Relaxed point defects in Sn2WO5 (P21/c)

Each is one defect in a periodic cell, named by the atoms that it adds and removes. Nearby atoms may have rearranged, and its site needn't be the most stable one. Unless it was free, the lattice is the bulk crystal's, which may come from another functional.

One interstitial F atom (FO80Sn32W16, charge -1), loosely relaxed in r2SCAN+rVV10:
129
Lattice="4.3439 0 -9.6803 0 13.6506 0 11.5424 0 9.6133" pbc="T T T"
Sn 4.339 2.034 -8.635
O 6.436 10.068 -7.551
Sn 6.556 12.2 -7.512
O 4.487 3.226 -6.866
Sn 4.589 5.496 -6.811
O 5.563 7.737 -6.744
O 8.322 12.085 -6.341
O 3.876 0.799 -6.052
W 5.968 9.212 -5.871
O 4.245 9.917 -5.692
O 6.357 5.284 -5.605
O 7.856 9.264 -5.401
Sn 8.197 1.97 -5.229
W 4.108 2.299 -5.211
O 2.346 2.946 -4.986
O 6.309 11.236 -5.033
O 9.908 10.639 -4.775
O 5.966 2.431 -4.706
W 8.166 11.321 -4.532
Sn 4.043 11.712 -4.444
O 4.369 4.35 -4.272
O 7.993 3.826 -4.059
O 5.876 8.44 -4.101
W 6.229 4.467 -3.862
Sn 2.16 4.778 -3.783
Sn 10.087 4.787 -3.839
O 8.439 12.811 -3.677
O 3.966 1.55 -3.399
Sn 7.7 8.175 -2.995
O 6.467 5.95 -2.94
O 7.8 10.407 -2.859
O 4.197 10.365 -2.76
O 12.125 10.354 -2.781
Sn 12.307 8.222 -2.657
Sn 4.347 8.234 -2.59
Sn 5.735 1.394 -2.239
O 5.909 3.524 -2.157
O 10.221 3.576 -2.062
Sn 10.337 1.32 -1.993
O 2.3 3.589 -2.01
O 11.608 12.803 -1.97
Sn 2.407 1.335 -1.938
O 3.666 12.8 -1.928
O 6.172 8.379 -1.506
O 14.085 8.371 -1.519
O 9.634 6.018 -1.259
O 1.757 6.017 -1.179
W 3.871 11.275 -1.053
W 11.829 11.291 -1.084
Sn 7.937 11.659 -1.128
O 10.05 10.686 -0.88
O 4.186 1.615 -0.799
O 12.113 1.619 -0.828
O 2.135 10.698 -0.845
O 5.755 11.175 -0.629
O 13.663 11.199 -0.64
Sn 13.992 4.817 -0.458
W 9.866 4.522 -0.413
Sn 6.04 4.81 -0.423
W 1.961 4.513 -0.335
O 4.173 9.236 -0.259
O 12.073 9.261 -0.258
O 8.104 3.874 -0.179
O 0.187 3.895 -0.103
O 11.721 4.408 0.097
O 15.659 9.777 0.101
O 7.792 9.85 0.096
O 3.804 4.376 0.179
Sn 9.859 8.855 0.325
W 6.075 9.141 0.292
W 13.949 9.127 0.299
O 2.202 2.429 0.539
O 10.131 2.475 0.54
Sn 2.163 8.579 0.509
O 13.763 2.991 0.748
O 3.784 12.021 0.74
O 11.675 12.051 0.704
O 5.822 2.982 0.815
Sn 7.919 2.038 1.02
W 4.062 2.335 1.021
W 11.991 2.378 0.953
O 6.471 7.671 1.127
O 14.14 7.628 1.156
O 9.718 5.276 1.407
O 1.854 5.287 1.483
O 4.36 0.799 1.836
O 12.217 0.874 1.841
F 3.612 7.61 1.831
O 5.584 10.02 1.939
Sn 5.547 12.293 1.904
Sn 13.45 12.291 1.882
O 13.517 10.065 1.952
O 9.969 10.116 2.084
Sn 10.116 12.251 2.155
Sn 11.499 5.449 2.548
O 11.684 3.312 2.645
Sn 3.671 5.443 2.635
O 3.658 3.165 2.689
O 8.065 3.249 2.781
Sn 8.169 5.509 2.852
O 9.47 7.66 2.898
O 11.876 12.112 3.319
O 7.463 0.812 3.575
Sn 5.643 8.786 3.68
Sn 13.698 8.901 3.731
W 9.647 9.178 3.78
O 9.952 5.196 4.018
O 7.876 9.76 3.961
O 11.511 9.313 4.211
Sn 11.815 2.003 4.374
W 7.695 2.304 4.43
O 9.887 11.211 4.639
O 5.935 2.95 4.652
O 9.552 2.409 4.946
O 13.514 10.762 4.905
W 11.738 11.366 5.145
Sn 7.617 11.598 5.14
O 7.966 4.344 5.386
O 11.596 3.819 5.597
O 9.537 8.436 5.565
W 9.825 4.442 5.798
O 11.934 12.873 5.977
O 7.544 1.548 6.246
O 10.062 5.944 6.687
Sn 11.322 8.181 6.745
O 11.424 10.416 6.805
Sn 9.328 1.372 7.389
O 9.521 3.509 7.494
Sn 11.618 11.564 8.615

One interstitial F atom (FO80Sn32W16, charge +1), loosely relaxed in r2SCAN+rVV10:
129
Lattice="4.3439 0 -9.6803 0 13.6506 0 11.5424 0 9.6133" pbc="T T T"
O 4.304 9.706 -9.558
Sn 4.261 2.05 -8.589
O 6.073 5.285 -8.212
O 6.436 10.176 -7.566
Sn 6.572 12.336 -7.47
O 4.397 3.302 -6.836
Sn 4.533 5.508 -6.751
O 5.961 7.712 -6.784
O 3.787 0.86 -6.057
W 6.161 9.215 -5.889
O 4.371 9.8 -5.68
O 6.321 5.226 -5.604
O 8.007 9.329 -5.469
Sn 8.11 1.988 -5.265
W 4.027 2.348 -5.193
O 2.265 2.993 -4.971
O 6.394 11.229 -4.977
O 10.028 10.735 -4.751
O 5.88 2.449 -4.686
W 8.26 11.379 -4.521
Sn 4.178 11.64 -4.481
O 4.315 4.402 -4.249
O 6.021 8.458 -4.106
O 7.929 3.807 -4.023
W 6.173 4.472 -3.824
Sn 10.003 4.737 -3.811
Sn 2.094 4.811 -3.77
O 8.48 12.867 -3.656
O 11.833 1.515 -3.406
O 3.88 1.594 -3.387
O 6.435 5.976 -2.94
Sn 7.79 8.174 -2.922
O 7.944 10.417 -2.858
Sn 4.461 8.229 -2.653
O 12.237 10.339 -2.735
O 4.26 10.371 -2.74
Sn 12.377 8.175 -2.643
Sn 5.658 1.4 -2.25
O 5.843 3.539 -2.138
O 10.159 3.546 -2.032
O 2.213 3.604 -2.008
O 3.725 12.822 -1.961
Sn 10.28 1.345 -1.942
Sn 2.319 1.389 -1.943
O 11.78 12.796 -1.909
O 6.225 8.439 -1.496
O 1.634 6.038 -1.194
O 9.6 5.995 -1.22
W 3.95 11.334 -1.063
Sn 8.044 11.659 -1.123
W 12.002 11.285 -1.045
O 2.117 10.692 -0.928
O 4.108 1.632 -0.787
O 12.074 1.595 -0.788
O 10.218 10.758 -0.812
O 13.95 11.189 -0.782
O 5.792 11.26 -0.654
W 9.809 4.498 -0.372
Sn 5.978 4.822 -0.403
Sn 13.894 4.787 -0.448
W 1.854 4.538 -0.342
O 8.047 3.858 -0.151
O 4.216 9.319 -0.193
O 12.24 9.292 -0.187
F 0.361 12.793 -0.176
O 0.095 3.899 -0.122
O 11.655 4.353 0.141
O 7.85 9.838 0.1
O 3.718 4.409 0.154
W 14.063 9.081 0.296
W 6.082 9.189 0.317
Sn 2.056 8.826 0.403
Sn 9.908 8.894 0.36
O 10.077 2.417 0.562
O 2.124 2.481 0.561
O 3.756 12.058 0.714
O 5.751 2.992 0.802
O 13.689 2.982 0.803
O 11.961 11.983 0.77
Sn 7.846 2.021 1.021
W 11.936 2.334 0.995
W 3.98 2.384 0.998
O 14.261 7.599 1.174
O 6.306 7.695 1.163
O 9.66 5.233 1.448
O 12.208 0.821 1.875
O 4.207 0.864 1.873
O 13.766 10.067 1.936
Sn 5.553 12.386 1.886
O 5.709 10.129 1.961
Sn 13.681 12.358 1.985
O 10.107 10.145 2.111
Sn 10.33 12.282 2.162
Sn 3.519 5.442 2.599
Sn 11.425 5.397 2.611
O 3.661 3.301 2.691
O 11.593 3.255 2.693
O 7.969 3.204 2.802
O 9.439 7.722 2.822
Sn 8.083 5.428 2.868
O 4.037 12.123 3.355
O 12.058 12.163 3.481
O 7.403 0.751 3.604
Sn 13.899 8.828 3.678
Sn 5.832 8.892 3.716
W 9.671 9.182 3.775
O 7.945 9.838 3.947
O 9.854 5.201 4.053
O 11.579 9.306 4.242
Sn 11.757 2.013 4.446
W 7.615 2.249 4.458
O 9.996 11.183 4.644
O 5.852 2.884 4.68
O 9.482 2.396 4.949
O 13.626 10.632 4.91
W 11.843 11.152 5.112
Sn 7.72 11.656 5.217
O 7.863 4.287 5.379
O 9.545 8.351 5.502
O 11.502 3.847 5.615
W 9.703 4.391 5.825
O 11.939 12.354 6.486
O 9.83 5.905 6.736
Sn 11.325 7.844 6.66
O 11.505 9.986 6.736
Sn 9.267 1.304 7.425
O 9.441 3.452 7.512
O 9.835 8.292 8.174
Sn 11.641 11.22 8.311

One interstitial F atom (FO80Sn32W16, atomic moments summing to 0.8 μB), loosely relaxed in r2SCAN+rVV10:
129
Lattice="4.3439 0 -9.6803 0 13.6506 0 11.5424 0 9.6133" pbc="T T T"
Sn 4.242 2.048 -8.589
O 6.067 5.28 -8.21
O 6.413 10.205 -7.565
Sn 6.578 12.378 -7.43
O 4.385 3.297 -6.836
Sn 4.524 5.52 -6.762
O 5.938 7.726 -6.791
O 3.796 0.851 -6.069
W 6.157 9.232 -5.896
O 4.377 9.822 -5.671
O 6.3 5.227 -5.6
O 8.008 9.314 -5.482
Sn 8.124 1.997 -5.248
W 4.027 2.333 -5.195
O 2.263 2.97 -4.968
O 6.424 11.22 -4.96
O 5.88 2.435 -4.687
O 10.05 10.647 -4.691
W 8.289 11.356 -4.529
Sn 4.164 11.643 -4.476
O 4.299 4.378 -4.241
O 6.014 8.45 -4.115
O 7.923 3.823 -4.024
W 6.157 4.463 -3.823
Sn 2.08 4.791 -3.767
Sn 10.011 4.761 -3.802
O 8.521 12.828 -3.632
O 11.832 1.53 -3.41
O 3.875 1.57 -3.384
O 6.396 5.962 -2.932
Sn 7.785 8.189 -2.936
O 7.936 10.385 -2.851
Sn 4.454 8.235 -2.672
Sn 12.393 8.204 -2.68
O 4.287 10.378 -2.73
O 12.282 10.352 -2.743
Sn 5.654 1.387 -2.243
O 5.839 3.522 -2.136
Sn 10.28 1.324 -1.958
O 10.152 3.549 -2.037
O 2.21 3.585 -2.001
Sn 2.325 1.349 -1.934
O 3.691 12.813 -1.921
O 11.727 12.794 -1.925
O 6.213 8.417 -1.504
O 1.638 6.026 -1.198
O 9.58 5.995 -1.239
W 11.953 11.282 -1.054
Sn 8.043 11.625 -1.132
W 3.941 11.311 -1.042
O 2.152 10.639 -0.925
O 10.179 10.689 -0.871
O 4.107 1.629 -0.777
O 12.062 1.61 -0.798
O 5.792 11.233 -0.621
O 13.85 11.203 -0.641
Sn 13.9 4.804 -0.451
W 9.797 4.502 -0.383
Sn 5.971 4.819 -0.405
W 1.854 4.528 -0.344
O 8.035 3.862 -0.157
O 4.218 9.293 -0.175
O 12.208 9.263 -0.21
O 0.092 3.899 -0.119
O 15.819 9.716 0.036
O 11.646 4.385 0.13
O 7.844 9.795 0.08
O 3.713 4.406 0.162
Sn 9.898 8.851 0.325
W 14.041 9.097 0.286
W 6.079 9.155 0.314
Sn 2.018 8.835 0.408
F 0.653 12.569 0.426
O 10.065 2.442 0.557
O 2.12 2.473 0.582
O 3.757 12.04 0.743
O 11.832 11.998 0.738
O 5.747 2.995 0.814
O 13.681 3 0.792
Sn 7.843 2.03 1.036
W 3.977 2.378 1.008
W 11.923 2.357 0.986
O 14.254 7.602 1.14
O 6.301 7.655 1.153
O 9.649 5.245 1.435
O 12.176 0.849 1.863
O 4.215 0.865 1.884
O 13.725 10.049 1.939
Sn 5.587 12.334 1.868
Sn 13.602 12.306 1.922
O 5.739 10.097 1.971
O 10.038 10.121 2.061
Sn 10.25 12.258 2.178
Sn 3.507 5.442 2.607
Sn 11.425 5.424 2.582
O 3.658 3.299 2.704
O 11.594 3.281 2.682
O 7.977 3.234 2.805
O 9.471 7.671 2.831
Sn 8.1 5.47 2.875
O 4.132 12.091 3.387
O 12.013 12.101 3.36
O 7.397 0.789 3.593
Sn 13.851 8.833 3.697
Sn 5.865 8.861 3.734
W 9.727 9.158 3.745
O 9.874 5.197 4.048
O 7.965 9.79 3.962
O 11.597 9.243 4.126
Sn 11.751 2 4.417
W 7.622 2.279 4.455
O 10.003 11.158 4.613
O 5.861 2.919 4.685
O 13.633 10.648 4.886
O 9.484 2.404 4.954
W 11.858 11.236 5.115
Sn 7.747 11.612 5.182
O 7.885 4.32 5.397
O 9.59 8.368 5.508
O 11.516 3.82 5.618
W 9.736 4.412 5.823
O 12.047 12.643 6.149
O 9.945 5.92 6.722
Sn 11.356 7.987 6.677
O 11.51 10.175 6.709
Sn 9.26 1.329 7.424
O 9.441 3.476 7.512
O 9.831 8.339 8.147
Sn 11.641 11.394 8.431

One interstitial F atom (FO80Sn32W16, charge +1), loosely relaxed in HSE06:
129
Lattice="4.3439 0 -9.6803 0 13.6506 0 11.5424 0 9.6133" pbc="T T T"
Sn 4.274 2.066 -8.592
O 6.082 5.288 -8.205
O 6.408 10.179 -7.55
Sn 6.566 12.333 -7.476
O 4.384 3.287 -6.822
O 5.962 7.723 -6.755
Sn 4.54 5.481 -6.747
O 3.825 0.846 -6.03
W 6.153 9.224 -5.882
O 4.367 9.799 -5.664
O 6.321 5.2 -5.609
O 7.997 9.343 -5.47
Sn 8.117 1.995 -5.275
W 4.04 2.335 -5.181
O 6.388 11.231 -4.978
O 2.282 2.975 -4.947
O 10.012 10.752 -4.767
O 5.886 2.444 -4.687
W 8.247 11.386 -4.531
Sn 4.175 11.636 -4.465
O 4.324 4.381 -4.248
O 6.018 8.48 -4.1
O 7.931 3.809 -4.038
W 6.177 4.459 -3.83
Sn 10.014 4.728 -3.81
Sn 2.106 4.805 -3.769
O 8.45 12.872 -3.679
O 11.841 1.51 -3.402
O 3.895 1.593 -3.379
O 6.422 5.962 -2.964
Sn 7.776 8.194 -2.924
O 7.953 10.429 -2.87
Sn 4.457 8.236 -2.661
Sn 12.382 8.18 -2.651
O 12.215 10.333 -2.722
O 4.231 10.367 -2.726
Sn 5.659 1.403 -2.239
O 5.867 3.534 -2.149
O 2.206 3.619 -1.995
O 10.147 3.56 -2.019
Sn 2.328 1.407 -1.942
Sn 10.287 1.367 -1.94
O 3.736 12.809 -1.936
O 11.787 12.784 -1.888
O 6.21 8.444 -1.502
O 1.669 6.047 -1.168
O 9.626 6.002 -1.194
W 3.935 11.322 -1.055
Sn 8.025 11.653 -1.125
W 12 11.277 -1.043
O 2.109 10.686 -0.915
O 12.071 1.621 -0.795
O 4.108 1.654 -0.791
O 10.221 10.768 -0.795
O 13.949 11.17 -0.788
O 5.776 11.248 -0.655
Sn 13.899 4.782 -0.459
W 9.818 4.507 -0.36
Sn 5.98 4.815 -0.414
W 1.867 4.548 -0.332
O 4.209 9.317 -0.193
O 12.242 9.292 -0.189
F 0.369 12.777 -0.209
O 0.111 3.922 -0.102
O 8.061 3.874 -0.132
O 15.833 9.678 0.028
O 11.656 4.364 0.143
O 7.831 9.824 0.082
O 3.723 4.413 0.157
W 14.055 9.065 0.278
W 6.068 9.186 0.306
Sn 2.052 8.831 0.42
Sn 9.903 8.907 0.373
O 10.085 2.437 0.563
O 2.135 2.5 0.564
O 3.749 12.032 0.721
O 5.752 2.991 0.787
O 13.688 2.985 0.786
O 11.973 11.968 0.773
Sn 7.859 2.031 1.027
W 11.94 2.347 0.987
W 3.987 2.394 0.99
O 14.224 7.584 1.144
O 6.268 7.692 1.137
O 9.667 5.232 1.455
O 12.198 0.837 1.849
O 4.201 0.876 1.847
O 5.714 10.123 1.946
O 13.789 10.051 1.916
Sn 5.538 12.373 1.88
Sn 13.675 12.328 1.991
O 10.089 10.158 2.124
Sn 10.339 12.287 2.151
Sn 3.518 5.439 2.605
Sn 11.423 5.391 2.62
O 3.686 3.305 2.679
O 11.616 3.259 2.681
O 7.959 3.195 2.815
O 9.454 7.738 2.844
Sn 8.092 5.408 2.873
O 4.025 12.127 3.35
O 12.042 12.172 3.491
O 7.437 0.746 3.627
Sn 13.898 8.835 3.674
Sn 5.816 8.905 3.711
W 9.664 9.196 3.782
O 9.852 5.179 4.049
O 7.943 9.843 3.956
O 11.569 9.326 4.243
Sn 11.761 2.024 4.435
W 7.627 2.243 4.47
O 9.992 11.182 4.649
O 5.869 2.869 4.703
O 13.607 10.641 4.888
O 9.485 2.394 4.951
W 11.831 11.153 5.102
Sn 7.708 11.653 5.233
O 7.874 4.274 5.382
O 9.548 8.37 5.504
O 11.502 3.849 5.603
W 9.712 4.382 5.817
O 11.906 12.33 6.482
Sn 11.318 7.847 6.65
O 9.836 5.897 6.705
O 11.528 9.983 6.736
Sn 9.265 1.316 7.43
O 9.463 3.456 7.498
O 9.83 8.279 8.165
Sn 11.639 11.206 8.309

One interstitial F atom (FO80Sn32W16, atomic moments summing to 0.8 μB), loosely relaxed in HSE06:
129
Lattice="4.3439 0 -9.6803 0 13.6506 0 11.5424 0 9.6133" pbc="T T T"
Sn 4.27 2.074 -8.606
O 6.086 5.288 -8.202
O 6.376 10.205 -7.539
Sn 6.561 12.377 -7.422
O 4.377 3.269 -6.822
Sn 4.533 5.474 -6.756
O 5.936 7.734 -6.742
O 3.843 0.82 -6.029
W 6.141 9.242 -5.878
O 6.304 5.19 -5.609
O 4.366 9.819 -5.637
O 7.99 9.331 -5.469
Sn 8.134 2.001 -5.267
W 4.048 2.308 -5.18
O 6.412 11.232 -4.956
O 2.286 2.934 -4.942
O 5.894 2.423 -4.687
O 10.026 10.672 -4.699
W 8.268 11.373 -4.534
Sn 4.147 11.636 -4.447
O 4.317 4.349 -4.244
O 6.011 8.486 -4.09
O 7.935 3.822 -4.043
W 6.171 4.443 -3.829
Sn 10.031 4.742 -3.815
Sn 2.104 4.772 -3.775
O 8.47 12.847 -3.653
O 11.855 1.522 -3.405
O 3.9 1.565 -3.371
O 6.388 5.944 -2.961
Sn 7.772 8.225 -2.926
O 7.94 10.407 -2.852
Sn 4.447 8.24 -2.674
Sn 12.387 8.196 -2.702
O 12.25 10.336 -2.734
O 4.235 10.371 -2.704
Sn 5.662 1.38 -2.228
O 5.88 3.51 -2.149
Sn 10.295 1.361 -1.957
O 2.204 3.604 -1.989
O 10.149 3.569 -2.028
Sn 2.342 1.378 -1.927
O 3.702 12.801 -1.885
O 11.737 12.773 -1.912
O 6.191 8.424 -1.5
O 1.691 6.048 -1.171
O 9.625 6.015 -1.211
W 11.941 11.265 -1.058
Sn 8.017 11.62 -1.123
W 3.919 11.3 -1.018
O 2.133 10.64 -0.881
O 10.171 10.703 -0.856
O 12.069 1.639 -0.809
O 4.116 1.657 -0.781
O 5.767 11.219 -0.604
O 13.843 11.165 -0.649
Sn 13.913 4.804 -0.465
W 9.82 4.519 -0.374
Sn 5.984 4.818 -0.423
W 1.88 4.549 -0.334
O 4.203 9.29 -0.165
O 12.191 9.253 -0.214
O 0.118 3.935 -0.096
O 8.061 3.891 -0.14
O 15.794 9.659 0.01
O 11.66 4.397 0.126
O 7.818 9.781 0.067
O 3.73 4.42 0.16
Sn 9.874 8.862 0.331
W 14.01 9.062 0.271
W 6.055 9.151 0.313
Sn 2.013 8.833 0.436
F 0.627 12.533 0.439
O 2.143 2.502 0.583
O 10.084 2.469 0.553
O 11.842 11.979 0.73
O 5.762 3.003 0.791
O 13.694 3.003 0.769
O 3.745 12.021 0.761
Sn 7.864 2.05 1.026
W 3.997 2.4 1.002
W 11.938 2.375 0.977
O 6.256 7.65 1.137
O 14.174 7.56 1.101
O 9.669 5.246 1.442
O 12.166 0.867 1.833
O 4.226 0.89 1.86
O 13.745 10.019 1.918
Sn 5.568 12.313 1.863
Sn 13.594 12.268 1.92
O 5.741 10.089 1.968
O 9.998 10.133 2.063
Sn 10.25 12.261 2.146
Sn 11.431 5.427 2.593
Sn 3.508 5.451 2.621
O 3.701 3.315 2.69
O 11.633 3.291 2.665
O 7.969 3.218 2.814
O 9.476 7.689 2.845
Sn 8.11 5.439 2.876
O 11.986 12.088 3.332
O 4.114 12.098 3.389
O 7.451 0.772 3.621
Sn 13.832 8.847 3.709
Sn 5.845 8.879 3.748
W 9.715 9.174 3.742
O 9.877 5.172 4.035
O 7.952 9.79 3.973
O 11.573 9.257 4.117
Sn 11.761 2.001 4.397
W 7.645 2.264 4.466
O 9.989 11.163 4.609
O 5.885 2.887 4.709
O 13.607 10.678 4.85
O 9.498 2.396 4.949
W 11.837 11.261 5.097
Sn 7.736 11.605 5.19
O 7.904 4.301 5.393
O 9.582 8.39 5.505
O 11.524 3.819 5.593
W 9.753 4.401 5.811
O 12.006 12.693 6.06
O 9.954 5.913 6.68
Sn 11.342 8.013 6.657
O 11.531 10.208 6.699
Sn 9.27 1.337 7.431
O 9.477 3.477 7.493
O 9.809 8.322 8.13
Sn 11.622 11.35 8.467

One interstitial F atom (FO80Sn32W16, charge -1), loosely relaxed in HSE06:
129
Lattice="4.3439 0 -9.6803 0 13.6506 0 11.5424 0 9.6133" pbc="T T T"
Sn 4.353 2.049 -8.627
O 6.417 10.078 -7.534
Sn 6.555 12.2 -7.513
O 4.48 3.218 -6.852
Sn 4.607 5.487 -6.811
O 5.562 7.746 -6.711
O 8.313 12.088 -6.347
O 3.896 0.797 -6.035
W 5.968 9.222 -5.863
O 4.249 9.917 -5.678
O 6.357 5.26 -5.608
O 7.85 9.282 -5.401
Sn 8.196 1.973 -5.242
W 4.115 2.294 -5.204
O 2.359 2.933 -4.97
O 6.307 11.241 -5.032
O 9.894 10.651 -4.793
O 5.967 2.427 -4.707
W 8.158 11.326 -4.541
Sn 4.041 11.706 -4.434
O 4.376 4.334 -4.27
O 7.989 3.824 -4.074
O 5.875 8.464 -4.093
W 6.229 4.455 -3.866
Sn 2.17 4.766 -3.777
Sn 10.096 4.771 -3.837
O 8.414 12.815 -3.698
O 3.974 1.548 -3.395
O 6.454 5.938 -2.963
Sn 7.69 8.19 -2.999
O 7.808 10.417 -2.871
O 12.102 10.348 -2.766
Sn 12.306 8.224 -2.662
O 4.179 10.365 -2.747
Sn 4.348 8.241 -2.594
Sn 5.735 1.393 -2.239
O 5.93 3.515 -2.17
Sn 10.349 1.334 -1.989
O 2.292 3.597 -1.996
O 10.211 3.585 -2.048
Sn 2.42 1.35 -1.937
O 3.681 12.789 -1.907
O 11.612 12.789 -1.948
O 6.165 8.38 -1.513
O 14.076 8.37 -1.524
O 1.778 6.019 -1.161
O 9.658 6.018 -1.239
W 11.823 11.281 -1.076
Sn 7.925 11.645 -1.128
W 3.87 11.269 -1.046
O 10.05 10.686 -0.864
O 4.189 1.63 -0.806
O 12.114 1.64 -0.832
O 2.134 10.705 -0.835
O 5.748 11.157 -0.626
O 13.649 11.184 -0.641
Sn 13.996 4.808 -0.471
W 9.875 4.525 -0.403
Sn 6.042 4.799 -0.436
W 1.973 4.519 -0.326
O 4.169 9.238 -0.265
O 12.073 9.259 -0.254
O 8.118 3.887 -0.161
O 0.203 3.915 -0.081
O 11.723 4.412 0.098
O 7.775 9.83 0.08
O 15.649 9.763 0.082
O 3.809 4.371 0.171
Sn 9.857 8.865 0.34
W 6.06 9.129 0.289
W 13.941 9.126 0.29
O 2.211 2.444 0.537
O 10.142 2.49 0.54
Sn 2.182 8.587 0.535
O 13.761 2.993 0.737
O 3.782 12.002 0.746
O 11.672 12.029 0.712
O 5.823 2.976 0.801
W 11.995 2.389 0.947
Sn 7.934 2.049 1.024
W 4.068 2.342 1.01
O 14.129 7.629 1.133
O 6.441 7.659 1.104
O 9.727 5.278 1.411
O 1.858 5.289 1.482
O 4.351 0.808 1.808
O 12.207 0.888 1.819
F 3.629 7.603 1.833
O 5.595 10.02 1.927
O 13.528 10.059 1.94
Sn 5.537 12.281 1.901
Sn 13.44 12.28 1.877
O 9.952 10.122 2.099
Sn 10.115 12.249 2.153
O 11.705 3.32 2.633
Sn 3.658 5.443 2.63
Sn 11.495 5.448 2.553
O 3.678 3.172 2.674
O 8.055 3.239 2.795
Sn 8.182 5.493 2.854
O 9.478 7.675 2.922
O 11.87 12.115 3.314
O 7.486 0.808 3.596
Sn 5.623 8.797 3.665
Sn 13.684 8.913 3.725
W 9.642 9.189 3.787
O 9.952 5.175 4.014
O 7.879 9.758 3.973
O 11.502 9.327 4.21
Sn 11.818 2.012 4.361
W 7.703 2.297 4.439
O 9.889 11.213 4.64
O 5.946 2.932 4.667
O 9.553 2.406 4.946
O 13.503 10.776 4.888
W 11.731 11.37 5.135
Sn 7.613 11.587 5.152
O 7.974 4.328 5.385
O 11.592 3.819 5.586
O 9.534 8.458 5.569
W 9.827 4.431 5.792
O 11.918 12.873 5.96
O 7.55 1.545 6.25
O 10.048 5.931 6.664
Sn 11.306 8.195 6.739
O 11.436 10.424 6.793
Sn 9.323 1.372 7.393
O 9.541 3.501 7.482
Sn 11.603 11.56 8.611
